Relaxed surfaces of La3Pt2 (R-3)

Miller indices refer to the conventional cell with roughly a = 9.1 Å, c = 17.4 Å. A slab's termination, or an adsorbate's site, needn't be the most stable one. Unless it was free, the lattice is the bulk crystal's, which may come from another functional.

A (10-11) slab with CO added as an adsorbate (1 C, 18 La, 1 O and 12 Pt atoms), relaxed in RPBE with the first 15 atoms held:
32
Lattice="7.9338 0 0 -2.5232 7.5219 0 0 0 28.9284" pbc="T T F"
La 4.021 0.019 6.793
Pt 6.164 2.013 6.829
La 3.943 3.979 7.268
La -2.489 7.439 8.057
La 0.074 3.944 8.374
Pt 2.451 1.768 8.532
Pt 2.576 6.035 8.982
La 5.429 1.728 9.698
Pt 5.552 4.946 9.78
La 0.17 7.11 10.712
Pt 0.388 1.771 10.789
La 2.766 3.682 11.013
La 4.376 6.932 12.004
La 6.617 3.761 12.451
Pt 4.454 1.276 12.596
Pt 3.848 4.165 13.818
La 1.675 1.692 13.967
La 1.416 6.001 14.421
La 5.559 1.658 15.441
Pt -0.094 3.675 15.51
La 5.613 5.845 15.728
Pt 2.746 0.484 16.487
La 2.834 3.73 16.806
Pt 3.034 6.801 17.298
Pt 5.825 3.449 17.731
La 0.431 1.233 18.383
La 0.135 5.434 18.541
La 4.123 1.238 19.221
Pt 2.131 3.467 19.595
La 4.545 5.47 19.632
O 2.189 0.007 19.846
C -1.506 6.788 19.845

A (10-11) slab (18 La and 12 Pt atoms), relaxed in RPBE with the first 15 atoms held:
30
Lattice="7.9338 0 0 -2.5232 7.5219 0 0 0 28.9284" pbc="T T F"
La 4.021 0.019 6.793
Pt 6.164 2.013 6.829
La 3.943 3.979 7.268
La -2.489 7.439 8.057
La 0.074 3.944 8.374
Pt 2.451 1.768 8.532
Pt 2.576 6.035 8.982
La 5.429 1.728 9.698
Pt 5.552 4.946 9.78
La 0.17 7.11 10.712
Pt 0.388 1.771 10.789
La 2.766 3.682 11.013
La 4.376 6.932 12.004
La 6.617 3.761 12.451
Pt 4.454 1.276 12.596
Pt 3.839 4.167 13.832
La 1.681 1.688 13.975
La 1.397 6.033 14.421
La 5.533 1.76 15.411
Pt -0.021 3.671 15.645
La 5.604 5.859 15.709
Pt 2.753 0.498 16.642
La 2.874 3.71 16.727
Pt 3.202 6.927 17.445
Pt 5.843 3.673 17.895
La 0.29 1.497 18.042
La 0.327 5.521 18.364
La 4.353 1.461 19.157
Pt 2.133 3.427 19.596
La 4.278 5.42 19.629
